Relaxed surfaces of Ni3Ga3Si4 (Im-3m)

Miller indices refer to the conventional cell with roughly a = 8.2 Å. A slab's termination, or an adsorbate's site, needn't be the most stable one. Unless it was free, the lattice is the bulk crystal's, which may come from another functional.

A (111) slab (30 Ga, 30 Ni and 40 Si atoms), relaxed in r2SCAN:
100
Lattice="11.516 0 0 5.758 9.9732 0 0 0 25.699" pbc="T T F"
Si 0 0 7.093
Ni 1.93 1.114 7.907
Ni 9.586 1.114 7.907
Ni 5.758 7.745 7.907
Ga 4.244 0.658 7.969
Ga 7.272 0.658 7.969
Ga 2.691 3.346 7.969
Ga 8.825 3.346 7.969
Si 11.516 4.489 7.976
Ga 4.206 5.969 7.969
Ga 7.31 5.969 7.969
Si 9.645 7.729 7.976
Si 13.387 7.729 7.976
Si 11.516 2.138 8.502
Si 7.61 8.904 8.502
Si 15.422 8.904 8.502
Ni 9.607 5.547 8.579
Ni 13.425 5.547 8.579
Ni 11.516 8.853 8.579
Si 5.758 3.324 9.259
Si 11.516 6.649 9.324
Ni 5.758 1.103 10.105
Ni 3.834 4.435 10.105
Ni 7.682 4.435 10.105
Si 1.906 1.101 10.159
Si 9.61 1.101 10.159
Si 5.758 7.772 10.159
Ga 10.066 4.13 10.485
Ga 12.967 4.13 10.485
Ga 8.609 6.652 10.485
Ga 14.423 6.652 10.485
Ga 10.06 9.165 10.485
Ga 12.973 9.165 10.485
Si 3.888 2.245 10.844
Si 7.628 2.245 10.844
Si 5.758 5.483 10.844
Ni 11.516 2.199 10.908
Ni 7.662 8.874 10.908
Ni 15.37 8.874 10.908
Si 0 0 11.66
Si 11.516 6.649 11.725
Si 5.758 1.117 12.429
Si 3.846 4.428 12.429
Si 7.67 4.428 12.429
Ni 11.516 4.45 12.476
Ni 9.612 7.748 12.476
Ni 13.42 7.748 12.476
Ga 2.9 0 12.85
Ga 8.616 0 12.85
Ga 1.45 2.512 12.85
Ga 10.066 2.512 12.85
Ga 4.308 7.462 12.85
Ga 7.208 7.462 12.85
Ni 3.854 2.225 13.223
Ni 7.662 2.225 13.223
Ni 5.758 5.523 13.223
Si 9.604 5.545 13.27
Si 13.428 5.545 13.27
Si 11.516 8.856 13.27
Si 0 0 14.039
Si 5.758 3.324 13.974
Ni 1.904 1.099 14.791
Ni 9.612 1.099 14.791
Ni 5.758 7.775 14.791
Si 11.516 4.49 14.855
Si 9.646 7.728 14.855
Si 13.386 7.728 14.855
Ga 4.302 0.809 15.214
Ga 7.215 0.809 15.214
Ga 2.851 3.321 15.214
Ga 8.665 3.321 15.214
Ga 4.307 5.844 15.214
Ga 7.209 5.844 15.214
Si 11.516 2.201 15.54
Si 7.664 8.873 15.54
Si 15.368 8.873 15.54
Ni 9.592 5.538 15.594
Ni 13.44 5.538 15.594
Ni 11.516 8.87 15.594
Si 5.758 3.324 16.375
Si 11.516 6.649 16.44
Ni 5.758 1.12 17.12
Ni 3.849 4.426 17.12
Ni 7.667 4.426 17.12
Si 1.852 1.069 17.197
Si 9.664 1.069 17.197
Si 5.758 7.835 17.197
Si 3.887 2.244 17.723
Si 7.629 2.244 17.723
Ga 9.964 4.004 17.73
Ga 13.068 4.004 17.73
Si 5.758 5.484 17.723
Ga 8.45 6.627 17.73
Ga 14.583 6.627 17.73
Ga 10.002 9.315 17.73
Ga 13.03 9.315 17.73
Ni 11.516 2.228 17.792
Ni 7.688 8.859 17.792
Ni 15.344 8.859 17.792
Si 0 0 18.606

A (111) slab (30 Ga, 30 Ni and 40 Si atoms), relaxed in r2SCAN with the first 34 atoms held:
100
Lattice="11.516 0 0 5.758 9.9732 0 0 0 24.9729" pbc="T T F"
Si 0 0 10.896
Si 11.516 6.649 10.931
Si 5.758 1.124 11.691
Si 3.853 4.424 11.691
Si 7.663 4.424 11.691
Ni 11.516 4.452 11.711
Ni 9.614 7.747 11.711
Ni 13.418 7.747 11.711
Ga 2.879 0 12.089
Ga 8.637 0 12.089
Ga 1.44 2.493 12.089
Ga 10.077 2.493 12.089
Ga 4.319 7.48 12.089
Ga 7.198 7.48 12.089
Ni 3.856 2.226 12.467
Ni 7.66 2.226 12.467
Ni 5.758 5.521 12.467
Si 9.611 5.549 12.486
Si 13.421 5.549 12.486
Si 11.516 8.849 12.486
Si 5.758 3.324 13.247
Si 0 0 13.282
Si 11.516 4.449 14.042
Si 9.611 7.749 14.042
Si 13.421 7.749 14.042
Ni 1.902 1.098 14.062
Ni 9.614 1.098 14.062
Ni 5.758 7.777 14.062
Ga 4.319 0.831 14.44
Ga 7.198 0.831 14.44
Ga 2.879 3.324 14.44
Ga 8.637 3.324 14.44
Ga 4.319 5.818 14.44
Ga 7.198 5.818 14.44
Ga 4.325 0.722 7.218
Ga 7.191 0.722 7.218
Ni 2.021 1.167 7.177
Ni 9.495 1.167 7.177
Ga 2.788 3.385 7.218
Ga 8.728 3.385 7.218
Ga 4.221 5.866 7.218
Ga 7.295 5.866 7.218
Ni 5.758 7.639 7.177
Si 11.516 4.456 7.294
Si 9.617 7.745 7.294
Si 13.415 7.745 7.294
Si 11.516 2.073 7.698
Si 7.553 8.937 7.698
Si 15.479 8.937 7.698
Ni 9.607 5.547 7.832
Ni 13.425 5.547 7.832
Ni 11.516 8.853 7.832
Si 5.758 3.324 8.461
Si 11.516 6.649 8.559
Si 1.882 1.087 9.381
Ni 5.758 1.115 9.36
Si 9.634 1.087 9.381
Ni 3.845 4.429 9.36
Ni 7.671 4.429 9.36
Si 5.758 7.8 9.381
Ga 10.052 4.11 9.723
Ga 12.98 4.11 9.723
Ga 8.586 6.65 9.723
Ga 14.446 6.65 9.723
Ga 10.05 9.186 9.723
Ga 12.982 9.186 9.723
Si 3.885 2.243 10.085
Si 7.631 2.243 10.085
Ni 11.516 2.197 10.132
Si 5.758 5.488 10.085
Ni 7.661 8.875 10.132
Ni 15.371 8.875 10.132
Si 11.516 2.193 14.808
Ni 9.586 5.535 14.76
Ni 13.446 5.535 14.76
Si 7.658 8.877 14.808
Ni 11.516 8.877 14.76
Si 15.375 8.877 14.808
Si 11.516 6.649 15.474
Si 5.758 3.324 15.64
Ni 5.758 1.096 16.355
Ni 3.828 4.438 16.355
Ni 7.688 4.438 16.355
Si 1.86 1.074 16.463
Si 9.656 1.074 16.463
Si 5.758 7.825 16.463
Si 3.889 2.245 16.939
Si 7.628 2.245 16.939
Si 5.758 5.483 16.939
Ni 11.516 2.263 17.037
Ga 10.067 4.225 17.049
Ga 12.965 4.225 17.049
Ga 8.693 6.606 17.049
Ga 14.339 6.606 17.049
Ni 7.718 8.842 17.037
Ni 15.314 8.842 17.037
Ga 10.142 9.115 17.049
Ga 12.891 9.115 17.049
Si 0 0 17.798
Si 11.516 6.649 17.816

A (110) slab (12 Ga, 12 Ni and 16 Si atoms), relaxed in r2SCAN:
40
Lattice="7.0521 0 0 -2.3507 6.6488 0 0 0 25.496" pbc="T T F"
Ga 3.526 0 7.254
Si 1.501 2.258 7.978
Si 3.2 4.391 7.978
Ni 3.824 2.162 8.074
Ni 0.877 4.487 8.074
Ga 6.087 1.187 8.182
Ga -1.385 5.462 8.182
Ni 0.77 1.113 9.925
Si 3.062 1.118 9.93
Si 0.041 3.331 9.866
Si 4.66 3.318 9.866
Si 1.639 5.53 9.93
Ni 3.932 5.536 9.925
Ga 5.818 0.836 11.231
Ga -1.117 5.813 11.231
Si 1.572 2.239 11.798
Ni 3.91 2.232 11.804
Ni 0.792 4.417 11.804
Si 3.13 4.41 11.798
Ga -1.175 3.324 12.726
Ga 3.526 0 12.77
Si 0.779 1.085 13.698
Ni 5.493 1.092 13.692
Ni -0.792 5.557 13.692
Si 3.923 5.564 13.698
Ga 3.585 2.489 14.265
Ga 1.117 4.16 14.265
Si 4.743 0.006 15.63
Si -0.712 2.206 15.566
Ni 1.581 2.211 15.571
Ni 3.12 4.437 15.571
Si 5.413 4.443 15.566
Si -0.041 6.642 15.63
Ga 3.316 2.137 17.314
Ga 1.385 4.511 17.314
Ni 5.579 1.163 17.422
Ni -0.877 5.486 17.422
Si 0.85 1.067 17.518
Si 3.852 5.582 17.518
Ga -1.175 3.324 18.242

A (211) slab (24 Ga, 24 Ni and 32 Si atoms), relaxed in r2SCAN:
80
Lattice="7.0521 0 0 0 11.516 0 0 0 27.2776" pbc="T T F"
Ga 6.449 7.706 6.699
Si 2.525 0.007 7.212
Ga 3.666 4.277 7.782
Ga 3.574 7.276 7.789
Ni 3.134 1.946 8.152
Si 0.768 5.793 8.18
Ni 5.466 5.84 8.212
Ni 3.164 9.615 8.188
Si 5.412 9.659 8.202
Si 5.348 1.906 8.255
Ga 0.87 1.588 8.677
Ga 0.991 10.083 8.996
Si 3.907 0.028 9.241
Ni 6.218 0.024 9.234
Ni 1.598 3.884 9.193
Si 6.317 3.931 9.154
Ni 1.583 7.698 9.238
Si 6.314 7.678 9.338
Ga 3.471 2.824 10.332
Si 2.332 5.774 10.303
Si 4.715 5.788 10.375
Ga 3.51 8.704 10.35
Ga 5.983 1.508 11.096
Ga 5.921 10.078 11.146
Si 0.797 3.856 11.364
Ni 5.521 3.879 11.407
Si 0.798 7.657 11.431
Si 3.07 0.011 11.463
Ni 5.506 7.676 11.482
Ni 0.765 11.492 11.471
Si 1.555 1.884 12.496
Ni 3.919 1.929 12.533
Ni 1.567 5.75 12.526
Si 6.295 5.758 12.526
Si 1.561 9.622 12.533
Ni 3.905 9.612 12.566
Ga 3.536 4.319 12.786
Ga 3.525 7.214 12.81
Si 4.686 0.017 13.626
Ga 5.883 2.857 13.609
Ga 5.871 8.659 13.669
Si 0.016 11.499 13.652
Ga 1.177 4.302 14.467
Ga 1.165 7.197 14.492
Ni 0.796 1.904 14.712
Si 3.141 1.894 14.745
Ni 0.782 9.587 14.744
Ni 3.135 5.766 14.752
Si 5.458 5.758 14.752
Si 3.147 9.632 14.782
Ni 3.937 0.024 15.806
Ni 6.247 3.84 15.796
Si 3.904 3.859 15.847
Si 1.631 11.505 15.815
Ni 6.233 7.637 15.87
Si 3.905 7.66 15.913
Ga 5.833 1.438 16.131
Ga 5.771 10.008 16.182
Ga 1.192 2.812 16.927
Si 7.039 5.728 16.903
Ga 1.23 8.692 16.945
Si 2.369 5.742 16.975
Si 5.439 3.838 17.939
Ni 3.118 3.818 18.04
Si 0.794 11.488 18.036
Ni 5.535 11.492 18.044
Ni 3.103 7.632 18.084
Si 5.436 7.585 18.124
Ga 3.711 1.433 18.282
Ga 3.832 9.928 18.6
Si 6.406 9.61 19.023
Ni 1.538 1.901 19.089
Si 6.342 1.857 19.076
Si 3.934 5.723 19.098
Ni 6.287 5.676 19.066
Ni 1.568 9.57 19.126
Ga 1.127 4.24 19.488
Ga 1.035 7.239 19.496
Si 2.176 11.509 20.066
Ga 5.304 3.81 20.579

A (321) slab (30 Ga, 30 Ni and 40 Si atoms), relaxed in r2SCAN with the first 40 atoms held:
100
Lattice="7.0521 0 0 -2.3507 17.591 0 0 0 25.9498" pbc="T T F"
Ni 3.148 0.404 11.148
Si 5.479 0.407 11.151
Ni -0.797 12.128 11.168
Si 3.924 12.131 11.167
Ga 3.526 2.827 11.343
Ga 1.175 7.225 11.343
Si 0.778 4.185 11.903
Ni 5.499 4.185 11.906
Ga 3.526 5.654 11.887
Si -0.017 10.052 11.887
Si 2.368 10.052 11.887
Ga -1.175 14.45 11.887
Si 1.573 15.919 11.871
Ni 3.904 15.919 11.867
Ga 1.175 12.879 12.431
Ga -1.175 17.277 12.431
Ni 1.553 2.109 12.625
Si 6.274 2.106 12.623
Ni 3.148 7.976 12.606
Si 5.479 7.973 12.607
Si -0.778 5.848 13.343
Ni 1.553 5.845 13.344
Ni 3.148 11.712 13.325
Si 5.479 11.715 13.327
Ga 3.526 0.942 13.519
Ga 3.526 14.136 13.519
Ni -0.797 9.637 14.044
Si 3.924 9.636 14.047
Si 2.333 3.77 14.063
Si 4.719 3.77 14.063
Ga 1.175 8.167 14.063
Ni -1.553 15.493 14.082
Si 0.778 15.494 14.079
Ga 3.526 16.963 14.063
Ga 3.526 6.597 14.607
Ga 1.175 10.994 14.607
Si 0.778 1.691 14.783
Ni 5.499 1.694 14.782
Si -0.778 13.415 14.799
Ni 1.553 13.418 14.801
Ga -1.132 15.391 7.238
Ga 1.349 0.711 7.512
Si 3.082 16.71 7.642
Ni 0.78 16.64 7.7
Si 1.644 14.591 8.302
Ni 3.963 14.72 8.344
Ni 0.788 2.805 8.404
Si 2.99 2.954 8.447
Si 3.961 0.781 8.964
Ni 6.286 0.815 8.998
Si 2.993 6.602 9.118
Ni 0.784 6.774 9.131
Ga 1.256 9.102 9.091
Ga -1.487 13.073 9.057
Ga 5.672 3.222 9.202
Ga 1.42 12.139 9.397
Si 1.413 4.635 9.597
Si 5.406 10.472 9.724
Si 4.679 16.375 9.732
Ni 3.841 4.595 9.77
Ga 5.678 6.09 9.769
Ni 3.093 10.482 9.812
Si 0.047 16.287 9.786
Ga 1.122 1.57 10.315
Ni -0.775 8.42 10.441
Si 3.944 8.431 10.407
Si 3.121 14.273 10.424
Ni 0.781 14.233 10.503
Ni 5.469 5.431 15.501
Si -0.771 17.132 15.541
Ni 1.573 17.181 15.472
Si 0.747 5.458 15.593
Ga 3.54 12.215 15.682
Ga 5.948 7.815 15.798
Ni 1.595 3.374 16.144
Ni 0.824 9.235 16.108
Si 6.336 3.365 16.238
Si 3.147 9.214 16.242
Si 4.723 15.01 16.208
Si 2.31 15.125 16.161
Ga -1.085 10.639 16.402
Ga 3.3 1.719 16.496
Ga 3.396 4.78 16.833
Ga 6.153 0.646 16.861
Ni 3.95 7.158 16.937
Ni -1.602 12.958 16.898
Si 1.666 7.225 17.044
Si 0.723 12.92 17
Ni -1.608 16.633 17.613
Ni 3.95 10.845 17.66
Si 0.699 16.752 17.663
Si 1.652 10.733 17.76
Ga 5.889 6.004 18.246
Si 4.911 8.821 18.227
Ni 1.569 14.678 18.238
Si 0.326 8.778 18.364
Ga 3.286 13.006 18.436
Si -0.743 14.608 18.357
Ga 3.496 15.934 18.716
Ga -1.058 11.91 19.276
